Relaxed structures from a DFT study of these cases:
- an O vacancy with added 2 H near the interface of amorphous HfO2 on amorphous In3GaZn2O8
- an O vacancy near the interface of amorphous HfO2 on amorphous In3GaZn2O8

They can include metastable forms and reference structures, such as a clean host or a free molecule. Learned potentials proposed many of the starting structures, and made any amorphous part.

A periodic cell (Ga10H2Hf40In30O159Zn20, charge +4), relaxed in HSE06:
261
Lattice="11 0 0 0 11 0 0 0 26.6804" pbc="T T T"
O 4.364 5.808 0.338
In 1.736 9.262 0.262
O 5.043 0.06 0.535
O 3.496 8.314 0.743
Ga 0.856 4.091 0.759
In 9.676 1.842 0.938
O 10.549 5.424 0.94
Zn 5.062 1.911 1.089
O 0.449 7.807 1.149
O 7.051 5.361 1.434
Zn 6.938 7.45 1.411
O 7.443 9.694 1.47
O 8.894 7.39 1.594
In 9.634 9.428 1.791
In 1.93 0.976 1.894
O 0.612 2.612 1.921
O 0.72 10.245 1.912
O 1.971 5.071 1.999
In 4.869 9.556 1.962
In 3.688 6.561 2.111
Zn 7.234 0.468 2.237
Zn 5.898 4.164 2.349
In 8.92 5.316 2.344
O 3.564 2.205 2.429
Ga 0.776 6.474 2.418
O 9.261 0.437 2.461
O 6.442 2.326 2.497
O 9.2 3.272 2.806
O 5.411 7.666 2.775
O 3.125 10.453 2.951
Zn 3.042 3.855 3.305
O 2.166 7.349 3.345
O 4.637 5.082 3.465
O 5.782 10.762 3.539
O 10.546 5.976 3.687
In 1.556 9.262 3.672
Zn 4.231 0.913 3.813
Zn 7.752 2.523 3.925
O 10.301 9.146 3.933
In 0.011 3.48 4.009
O 7.966 5.684 4.269
O 0.619 1.416 4.359
In 9.964 0.184 4.487
In 5.904 6.571 4.577
In 9.295 7.433 4.688
O 1.895 4.041 4.846
O 8.032 0.753 4.877
O 7.333 8.144 4.895
In 6.647 9.982 5.27
O 3.459 1.446 5.467
O 7.115 3.187 5.688
O 9.863 3.783 5.713
O 1.823 9.224 5.758
Ga 8.155 4.733 5.895
O 4.058 6.955 5.989
In 1.512 1.266 6.233
In 2.653 5.317 6.25
O 4.751 9.82 6.347
O 6.397 5.602 6.372
Ga 3.366 8.579 6.517
O 10.692 0.042 6.559
O 9.813 7.905 6.669
Ga 4.272 0.547 6.83
In 7.668 1.498 6.828
Zn 0.258 9.153 6.933
Zn 5.664 3.733 6.997
O 7.501 10.461 7.129
O 5.606 1.639 7.415
O 8.816 5.35 7.543
O 4.042 4.61 7.6
O 1.078 5.604 7.562
In 10.598 4.083 7.684
Zn 5.424 6.56 7.723
O 2.751 0.38 7.856
Ga 8.713 7.139 7.89
O 0.838 2.325 7.953
O 9.097 2.277 8.078
O 2.955 8.138 8.311
O 7.041 7.791 8.443
In 10.34 0.582 8.559
O 0.538 9.671 8.899
O 6.353 3.865 9.016
Zn 1.693 6.709 8.995
In 7.004 9.886 9.006
Zn 5.475 1.416 9.405
Zn 2.094 1.951 9.375
In 2.755 9.909 9.382
In 8.115 3.213 9.68
In 4.416 4.391 9.665
O 9.262 7.303 9.718
O 4.987 10.376 9.687
O 7.291 1.045 9.799
O 10.023 4.314 9.84
O 5.289 6.388 9.754
O 9.01 10.035 9.785
O 3.944 2.4 9.87
Ga 10.431 8.84 10.162
O 2.77 5.653 10.283
O 10.438 1.174 10.542
In 7.117 6.955 10.529
O 0.583 7.308 10.648
O 2.316 0.407 10.733
Ga 10.067 5.942 10.825
O 1.655 2.904 11.221
In 3.968 7.074 11.225
O 6.634 8.965 11.237
In 8.584 0.567 11.343
O 3.334 8.989 11.415
In 10.618 2.993 11.639
Ga 4.989 10.089 11.583
O 8.501 2.764 11.721
O 8.363 5.903 11.771
Zn 0.787 0.32 11.883
In 3.554 1.876 11.908
H 7.259 9.348 11.917
O 10.855 9.531 11.978
O 4.125 4.015 12.05
In 2.094 4.734 12.068
O 10.962 5.068 12.231
O 5.375 0.83 12.258
O 5.552 6.641 12.533
In 1.36 8.139 12.597
Zn 8.097 4.264 12.945
O 8.025 10.411 12.953
O 2.68 6.531 13.071
O 10.806 1.423 13.215
Ga 5.043 5.007 13.275
H 8.102 7.037 13.26
O 2.57 0.923 13.519
O 5.13 9.72 13.517
O 10.694 7.348 13.688
O 6.454 4.027 13.831
In 9.598 9.141 13.77
O 1.361 3.916 13.956
O 7.917 7.658 14.005
Zn 5.889 7.953 13.952
Hf 6.229 0.379 14.243
Zn 3.307 10.254 14.333
O 9.347 4.313 14.433
Hf 10.991 5.492 14.381
O 2.213 8.652 14.494
Hf 1.299 2.112 14.629
Zn 9.771 0.787 14.877
O 4.295 5.228 14.956
O 5.162 1.89 15.106
O 10.802 10.1 15.176
Hf 3.111 6.953 15.293
O 7.95 0.449 15.358
O 4.897 7.897 15.609
Zn 8.266 6.654 15.716
O 10.64 2.243 15.784
Hf 5.795 3.863 15.811
O 1.475 5.856 15.785
O 5.58 10.619 16.017
O 2.498 2.418 16.202
O 9.99 5.891 16.19
O 2.775 10.793 16.159
O 7.497 2.804 16.375
O 6.842 5.478 16.394
Hf 9.325 3.755 16.484
Hf 1.196 9.565 16.688
Hf 4.21 1.137 16.833
O 7.628 7.987 16.977
O 2.342 7.857 17.123
Hf 5.756 8.891 17.192
Hf 7.761 0.956 17.347
O 4.629 3.358 17.357
O 10.686 8.193 17.438
O 0.15 4.111 17.585
Hf 0.615 6.358 17.658
O 9.403 10.702 17.684
Hf 2.029 3.311 17.922
O 5.902 1.229 18.241
O 9.247 2.12 18.186
O 8.638 4.675 18.151
Hf 7.036 5.98 18.386
O 5.271 7.372 18.413
Hf 8.968 8.812 18.39
O 1.172 10.618 18.401
O 4.421 9.9 18.451
O 7.14 10.011 18.459
O 3.325 1.822 18.64
O 2.173 5.183 18.689
O 0.894 2.123 19.109
Hf 10.465 0.567 19.229
O 5.973 4.753 19.346
Hf 5.212 2.942 19.454
Hf 10.051 3.705 19.463
O 10.678 5.876 19.496
O 8.292 7.184 19.486
Hf 3.634 8.167 19.479
O 1.537 7.726 19.733
O 9.984 9.49 20.004
Hf 5.867 10.695 20.019
Hf 2.464 0.684 20.111
O 6.828 2.374 20.454
O 4.493 1.04 20.695
O 9.813 1.971 20.677
O 8.676 4.524 20.695
Hf 1.54 5.794 20.652
O 3.637 6.535 20.658
O 2.689 9.736 20.746
O 5.026 9.028 20.874
O 0.605 0.192 20.985
O 0.482 4.002 21.019
O 4.312 3.675 21.156
Hf 9.292 6.357 21.158
Hf 0.69 9.074 21.2
O 7.303 10.602 21.335
O 2.284 1.927 21.716
O 0.119 6.994 21.851
Hf 7.468 3.456 21.956
Hf 0.293 2.152 22.091
O 8.039 7.629 22.086
Hf 4.415 5.492 22.254
O 6.434 5.199 22.393
O 2.264 5.641 22.541
Hf 3.889 9.151 22.636
Hf 4.148 2.157 22.67
Hf 8.216 9.539 22.662
O 1.959 8.573 22.824
O 10.231 9.405 22.796
O 4.22 0.048 23.116
O 8.904 5.404 23.057
O 6.199 2.348 23.228
O 8.897 2.64 23.239
O 4.796 7.389 23.258
O 4.054 4.054 23.649
O 0.598 0.698 23.708
O 0.431 3.267 23.805
Hf 7.297 6.596 23.804
Hf 1.374 6.871 23.843
O 8.632 10.93 24.241
O 7.308 8.655 24.263
Hf 9.73 4.241 24.542
O 3.22 1.834 24.565
Hf 7.55 1.719 24.666
Hf 10.528 10.262 24.689
O 3.753 9.218 24.849
O 6.153 0.214 24.947
O 10.963 5.921 24.922
O 5.781 5.84 24.999
O 2.838 6.324 25.054
Hf 1.18 1.929 25.248
Hf 4.146 0.135 25.271
O 0.607 8.515 25.252
O 8.045 3.531 25.453
O 8.457 6.258 25.485
Hf 3.864 4.369 25.618
Hf 4.519 7.417 25.602
Hf 7.329 9.915 26.069
O 10.871 0.595 26.183
O 10.61 3.157 26.204
O 9.328 9.171 26.223
O 2.182 3.526 26.284
Zn 6.804 4.732 26.301
O 5.294 3.25 26.434
Hf 10.069 7.131 26.372
O 2.393 0.308 26.505
O 7.973 0.991 26.628
O 6.062 8.343 26.555

A periodic cell (Ga10H2Hf40In30O159Zn20, charge +4), relaxed in HSE06:
261
Lattice="11 0 0 0 11 0 0 0 26.6804" pbc="T T T"
O 4.359 5.801 0.331
In 1.736 9.259 0.259
O 5.05 0.05 0.53
O 3.496 8.308 0.738
Ga 0.854 4.085 0.753
In 9.676 1.833 0.938
O 10.548 5.418 0.929
Zn 5.077 1.903 1.084
O 0.446 7.803 1.14
O 7.05 5.348 1.431
Zn 6.938 7.439 1.406
O 7.447 9.689 1.467
O 8.893 7.382 1.581
In 9.637 9.419 1.79
In 1.934 0.971 1.892
O 0.611 2.604 1.909
O 0.724 10.239 1.911
O 1.969 5.06 1.995
In 4.872 9.547 1.96
In 3.692 6.549 2.108
Zn 7.239 0.45 2.263
In 8.921 5.311 2.341
O 3.571 2.2 2.42
Zn 5.911 4.152 2.37
Ga 0.778 6.47 2.408
O 9.263 0.429 2.461
O 6.446 2.313 2.505
O 9.203 3.266 2.802
O 5.414 7.656 2.768
O 3.131 10.447 2.944
Zn 3.046 3.845 3.303
O 2.169 7.343 3.332
O 4.639 5.074 3.466
O 5.79 10.744 3.546
O 10.549 5.971 3.676
In 1.565 9.255 3.671
Zn 4.246 0.906 3.802
Zn 7.765 2.51 3.932
O 10.306 9.137 3.928
In 0.015 3.485 4.001
O 0.618 1.42 4.347
O 7.971 5.681 4.266
In 9.972 0.176 4.486
In 5.905 6.572 4.579
In 9.3 7.426 4.692
O 1.901 4.034 4.846
O 8.041 0.739 4.891
O 7.339 8.14 4.894
In 6.657 9.975 5.291
O 3.463 1.443 5.447
O 7.137 3.176 5.689
O 9.878 3.804 5.707
O 1.833 9.197 5.753
Ga 8.16 4.73 5.897
O 4.071 6.949 5.971
In 1.52 1.287 6.216
In 2.668 5.32 6.242
O 4.751 9.816 6.336
O 6.401 5.586 6.364
O 10.713 0.036 6.547
Ga 3.38 8.566 6.516
O 9.829 7.894 6.67
Ga 4.268 0.54 6.815
In 7.672 1.486 6.849
Zn 0.275 9.145 6.932
Zn 5.655 3.718 6.968
O 7.49 10.454 7.159
O 5.601 1.639 7.377
O 4.045 4.6 7.592
O 8.817 5.343 7.556
O 1.095 5.619 7.557
In 10.619 4.098 7.673
Zn 5.489 6.559 7.741
O 2.745 0.387 7.837
O 0.852 2.341 7.938
Ga 8.728 7.137 7.899
O 9.12 2.285 8.071
O 2.99 8.14 8.316
O 7.059 7.787 8.427
In 10.367 0.584 8.54
O 0.569 9.669 8.892
O 6.346 3.812 8.985
Zn 1.72 6.719 8.99
In 6.997 9.872 9.049
Zn 5.487 1.449 9.367
Zn 2.103 1.958 9.362
In 2.789 9.924 9.377
In 8.137 3.266 9.647
In 4.432 4.396 9.655
O 9.281 7.327 9.725
O 4.962 10.433 9.666
O 7.3 1.062 9.761
O 10.042 4.337 9.838
O 5.35 6.358 9.768
O 9.054 10.066 9.761
O 3.947 2.411 9.857
Ga 10.456 8.852 10.155
O 2.801 5.675 10.282
O 10.485 1.196 10.522
In 7.138 7.055 10.582
O 0.605 7.314 10.646
O 2.32 0.417 10.723
Ga 10.083 5.962 10.834
O 1.678 2.917 11.219
In 4.024 7.092 11.201
O 6.647 9.018 11.183
In 8.616 0.612 11.262
O 3.361 8.993 11.425
In 10.643 3.01 11.625
Ga 5.076 10.072 11.556
O 8.52 2.774 11.695
O 8.386 5.929 11.786
Zn 0.804 0.324 11.88
In 3.575 1.865 11.883
O 4.15 4.015 12.045
O 10.88 9.53 11.989
In 2.127 4.745 12.06
O 10.988 5.07 12.229
H 7.539 9.691 12.249
O 5.41 0.839 12.252
O 5.583 6.656 12.549
In 1.419 8.137 12.564
O 8.054 10.341 12.85
Zn 8.107 4.275 12.932
O 2.724 6.531 13.074
O 10.817 1.428 13.206
Ga 5.064 5.014 13.265
H 8.14 7.059 13.254
O 2.585 0.924 13.506
O 5.159 9.759 13.545
O 10.762 7.325 13.678
O 6.464 4.012 13.823
In 9.688 9.093 13.791
Zn 5.917 7.986 13.942
O 1.393 3.918 13.954
O 7.966 7.685 14.001
Hf 6.188 0.448 14.249
Zn 3.313 10.254 14.312
O 9.358 4.303 14.423
Hf 0.014 5.472 14.38
O 2.224 8.654 14.491
Hf 1.325 2.114 14.619
Zn 9.804 0.802 14.868
O 4.314 5.234 14.952
O 5.104 1.908 15.099
O 7.97 0.457 15.247
O 10.828 10.113 15.173
Hf 3.127 6.955 15.284
O 4.908 7.922 15.596
Zn 8.274 6.65 15.71
O 10.663 2.252 15.777
Hf 5.789 3.873 15.804
O 1.493 5.858 15.791
O 5.661 10.684 16.071
O 2.497 2.413 16.211
O 9.997 5.886 16.18
O 2.81 10.786 16.152
O 7.488 2.78 16.336
O 6.845 5.478 16.384
Hf 9.317 3.742 16.471
Hf 1.225 9.562 16.686
Hf 4.213 1.143 16.86
O 7.626 7.986 16.964
O 2.365 7.863 17.128
Hf 5.756 8.897 17.189
Hf 7.739 0.924 17.293
O 4.648 3.349 17.358
O 10.695 8.195 17.417
O 0.136 4.108 17.581
O 9.39 10.696 17.642
Hf 0.613 6.356 17.654
Hf 2.01 3.309 17.923
O 8.623 4.665 18.133
O 9.221 2.104 18.16
O 5.918 1.238 18.263
Hf 7.032 5.983 18.38
O 5.271 7.38 18.407
Hf 8.971 8.808 18.371
O 4.418 9.913 18.44
O 1.17 10.623 18.385
O 7.142 10.002 18.46
O 3.32 1.834 18.65
O 2.164 5.18 18.686
O 0.879 2.117 19.1
Hf 10.449 0.564 19.207
O 5.959 4.772 19.344
Hf 5.216 2.953 19.462
Hf 10.03 3.698 19.452
O 10.666 5.874 19.484
O 8.292 7.185 19.474
Hf 3.624 8.17 19.467
O 1.524 7.725 19.72
O 9.981 9.499 19.98
Hf 5.866 10.701 20.017
Hf 2.455 0.688 20.114
O 6.819 2.4 20.477
Hf 1.528 5.793 20.646
O 3.624 6.543 20.649
O 4.488 1.041 20.697
O 9.799 1.965 20.658
O 8.659 4.527 20.676
O 2.678 9.737 20.734
O 5.016 9.033 20.864
O 0.592 0.193 20.971
O 0.463 4 21.008
Hf 9.285 6.353 21.15
O 4.292 3.679 21.15
Hf 0.681 9.075 21.191
O 7.298 10.605 21.335
O 2.271 1.926 21.716
O 0.11 6.994 21.84
Hf 7.472 3.473 21.974
Hf 0.275 2.148 22.085
O 8.038 7.625 22.082
Hf 4.402 5.495 22.246
O 6.42 5.206 22.39
O 2.253 5.64 22.532
Hf 3.883 9.15 22.629
Hf 4.144 2.158 22.665
Hf 8.208 9.537 22.66
O 1.952 8.574 22.812
O 10.224 9.404 22.784
O 8.887 5.382 23.043
O 4.215 0.047 23.111
O 6.196 2.354 23.232
O 8.907 2.628 23.235
O 4.787 7.389 23.25
O 4.048 4.056 23.642
O 0.59 0.695 23.699
O 0.431 3.265 23.796
Hf 7.29 6.593 23.801
Hf 1.372 6.872 23.839
O 8.63 10.924 24.236
O 7.299 8.651 24.258
Hf 9.731 4.237 24.539
O 3.218 1.832 24.559
Hf 7.55 1.713 24.662
Hf 10.525 10.258 24.683
O 3.75 9.216 24.843
O 6.152 0.21 24.94
O 10.958 5.92 24.908
O 5.778 5.839 24.997
O 2.834 6.323 25.047
Hf 1.177 1.925 25.239
O 0.606 8.512 25.245
Hf 4.145 0.133 25.266
O 8.039 3.531 25.439
O 8.456 6.254 25.472
Hf 3.861 4.362 25.613
Hf 4.515 7.415 25.6
Hf 7.325 9.914 26.07
O 10.872 0.586 26.176
O 10.605 3.149 26.195
O 9.324 9.166 26.215
O 2.177 3.524 26.273
Zn 6.795 4.721 26.299
O 5.291 3.237 26.421
Hf 10.065 7.128 26.365
O 2.395 0.304 26.5
O 7.976 0.989 26.62
O 6.061 8.337 26.553

A periodic cell (Ga10H2Hf40In30O159Zn20, charge +2), relaxed in HSE06:
261
Lattice="11 0 0 0 11 0 0 0 26.6804" pbc="T T T"
O 4.337 5.781 0.335
In 1.714 9.245 0.273
O 5.041 0.037 0.542
O 3.473 8.284 0.727
Ga 0.829 4.077 0.759
In 9.643 1.824 0.948
O 10.512 5.397 0.933
Zn 5.038 1.894 1.106
O 0.403 7.79 1.131
O 7.026 5.315 1.427
Zn 6.901 7.402 1.422
O 7.433 9.66 1.462
O 8.855 7.352 1.568
In 9.606 9.39 1.796
In 1.889 0.953 1.937
O 0.581 2.594 1.911
O 0.688 10.22 1.908
O 1.934 5.055 1.992
In 4.844 9.517 1.957
In 3.655 6.526 2.116
Zn 7.205 0.429 2.236
O 3.539 2.174 2.431
Zn 5.911 4.136 2.409
In 8.885 5.283 2.357
Ga 0.725 6.456 2.407
O 9.226 0.412 2.467
O 6.42 2.288 2.511
O 9.16 3.223 2.786
O 5.379 7.629 2.765
O 3.109 10.42 2.92
Zn 3.012 3.825 3.306
O 2.111 7.351 3.28
O 4.602 5.037 3.452
O 5.774 10.711 3.527
O 10.491 5.969 3.673
In 1.528 9.251 3.673
Zn 4.228 0.864 3.805
O 10.246 9.102 3.905
Zn 7.739 2.447 3.952
In 10.986 3.397 3.987
O 0.644 1.327 4.29
O 7.894 5.641 4.259
In 9.937 0.143 4.481
In 5.77 6.571 4.648
In 9.234 7.393 4.697
O 1.831 3.99 4.807
O 8 0.683 4.925
O 7.274 8.086 4.911
In 6.626 9.937 5.285
O 3.475 1.369 5.46
O 7.066 3.107 5.682
O 9.803 3.721 5.654
O 3.831 6.903 5.675
O 1.848 9.301 5.723
Ga 8.083 4.671 5.869
In 1.531 1.179 6.201
In 2.583 5.29 6.231
O 4.73 9.736 6.295
O 6.302 5.507 6.361
O 10.655 0.044 6.49
Ga 3.357 8.481 6.475
O 9.884 7.911 6.611
Ga 4.254 0.44 6.844
Zn 5.486 3.601 6.845
In 7.607 1.412 6.902
Zn 0.304 9.181 6.904
O 7.421 10.355 7.187
O 5.559 1.587 7.396
O 3.815 4.262 7.497
O 8.803 5.33 7.489
O 1.002 5.574 7.532
In 10.576 3.992 7.621
O 2.751 0.344 7.877
O 0.837 2.267 7.897
O 9.05 2.289 8.044
Ga 9.069 7.074 7.983
Zn 6.297 6.059 8.16
O 2.874 8.116 8.226
In 10.333 0.609 8.499
O 6.322 4.082 8.837
O 7.449 7.561 8.773
O 0.555 9.809 8.786
Zn 1.565 6.737 8.976
In 7.014 9.682 9.07
Zn 2.151 1.909 9.311
Zn 5.388 1.295 9.389
In 4.287 4.43 9.538
O 10.171 7.115 9.505
In 2.738 9.815 9.452
O 4.983 10.361 9.591
O 7.263 1.15 9.695
In 7.994 3.273 9.68
O 10.017 4.159 9.74
O 9.062 9.957 9.721
O 5.213 6.399 9.833
O 3.978 2.432 9.903
Ga 10.649 8.906 10.146
O 2.647 5.601 10.252
O 10.415 1.141 10.48
O 1.339 7.98 10.638
O 2.321 0.418 10.708
Ga 9.804 5.745 10.704
In 6.894 7.045 10.968
In 3.721 7.148 11.147
In 8.519 0.521 11.19
O 1.627 2.916 11.176
O 8.047 5.365 11.209
O 6.661 9.09 11.177
In 10.598 2.967 11.529
H 8.848 7.711 11.491
O 3.545 9.117 11.537
Ga 5.137 10.099 11.568
O 8.494 2.697 11.703
Zn 0.774 0.33 11.808
In 3.521 1.871 11.932
O 10.773 9.608 11.98
O 4.01 4.009 12.138
In 2.015 4.73 12.097
O 10.86 5.197 12.118
O 5.381 0.86 12.243
O 5.373 6.715 12.553
In 1.286 8.274 12.743
Zn 8.012 4.183 12.884
In 9.022 8.758 12.986
O 8.136 10.759 13.041
O 10.814 1.455 13.101
O 2.555 6.558 13.13
Ga 4.959 5.047 13.273
O 2.495 0.939 13.555
O 10.61 7.45 13.731
O 5.162 9.824 13.657
O 6.379 4.061 13.817
O 1.169 3.895 13.935
Zn 5.823 8.017 14.006
Hf 6.274 0.411 14.245
O 7.688 7.807 14.159
Hf 10.917 5.572 14.334
Zn 3.324 10.324 14.323
Zn 9.49 0.891 14.36
O 9.192 4.523 14.38
O 2.174 8.736 14.613
Hf 1.116 2.05 14.677
O 4.283 5.276 14.993
O 5.156 1.91 15.105
Hf 3.095 6.964 15.304
O 7.989 0.467 15.4
O 10.338 2.333 15.6
Zn 8.254 6.742 15.593
O 0.256 10.788 15.551
O 4.839 7.951 15.689
Hf 5.782 3.894 15.802
O 1.434 5.896 15.753
O 2.383 2.32 16.216
O 9.967 5.932 16.202
O 5.765 10.723 16.162
H 10.558 10.969 16.218
O 3.042 10.695 16.268
O 7.446 2.813 16.407
Hf 9.23 3.845 16.422
O 6.923 5.45 16.381
Hf 1.447 9.583 16.82
Hf 4.298 1.173 16.86
O 7.628 7.931 17.09
O 2.435 7.78 17.207
Hf 5.794 8.912 17.207
Hf 7.777 0.934 17.341
O 4.566 3.37 17.327
O 10.779 8.239 17.422
O 0.133 4.077 17.534
Hf 0.604 6.34 17.614
O 9.498 10.694 17.64
Hf 2.036 3.29 17.907
O 9.233 2.081 18.244
O 8.654 4.668 18.186
O 5.924 1.265 18.307
Hf 7.09 6.016 18.355
Hf 9.032 8.809 18.367
O 5.323 7.389 18.46
O 4.489 9.886 18.528
O 7.226 10.049 18.504
O 1.297 10.612 18.521
O 3.347 1.843 18.68
O 2.154 5.172 18.673
O 0.889 2.118 19.104
Hf 10.48 0.568 19.265
O 5.976 4.772 19.269
Hf 10.06 3.682 19.43
Hf 5.229 2.978 19.463
O 10.7 5.872 19.485
O 8.359 7.189 19.504
Hf 3.696 8.147 19.513
O 1.577 7.744 19.793
O 10.016 9.509 20.002
Hf 5.897 10.705 20.039
Hf 2.498 0.677 20.135
O 6.825 2.422 20.502
Hf 1.548 5.786 20.63
O 4.517 1.03 20.735
O 9.83 1.954 20.7
O 8.705 4.501 20.702
O 3.663 6.494 20.652
O 2.733 9.739 20.805
O 5.069 9.019 20.927
O 0.631 0.197 21.019
O 0.489 3.995 21.017
O 4.318 3.68 21.166
Hf 9.311 6.335 21.152
Hf 0.719 9.078 21.214
O 7.324 10.618 21.374
O 2.299 1.938 21.734
O 0.12 6.983 21.861
Hf 7.496 3.477 21.993
Hf 0.311 2.158 22.099
O 8.057 7.602 22.101
Hf 4.402 5.485 22.271
O 6.422 5.201 22.39
O 2.258 5.636 22.531
Hf 4.16 2.152 22.68
Hf 3.896 9.157 22.654
Hf 8.221 9.515 22.669
O 1.964 8.563 22.846
O 10.235 9.394 22.802
O 4.215 0.052 23.142
O 8.872 5.351 23.061
O 6.205 2.355 23.254
O 8.909 2.612 23.269
O 4.788 7.377 23.277
O 0.6 0.686 23.725
O 4.039 4.04 23.655
O 0.434 3.261 23.821
Hf 7.28 6.577 23.805
Hf 1.356 6.857 23.833
O 8.625 10.905 24.249
O 7.292 8.635 24.263
O 3.216 1.832 24.584
Hf 9.72 4.217 24.557
Hf 7.546 1.694 24.673
Hf 10.524 10.247 24.695
O 10.943 5.909 24.916
O 3.754 9.212 24.861
O 6.145 0.193 24.95
O 5.763 5.811 25.001
O 2.818 6.303 25.045
Hf 4.135 0.13 25.29
Hf 1.172 1.907 25.267
O 0.598 8.504 25.25
O 8.034 3.504 25.471
O 8.435 6.229 25.475
Hf 3.844 4.34 25.623
Hf 4.496 7.394 25.602
Hf 7.311 9.886 26.07
O 10.851 0.574 26.194
O 10.592 3.129 26.206
O 9.309 9.147 26.214
O 2.159 3.515 26.292
Zn 6.769 4.689 26.303
O 5.27 3.205 26.42
Hf 10.037 7.112 26.368
O 2.376 0.296 26.516
O 7.955 0.964 26.634
O 6.046 8.311 26.554
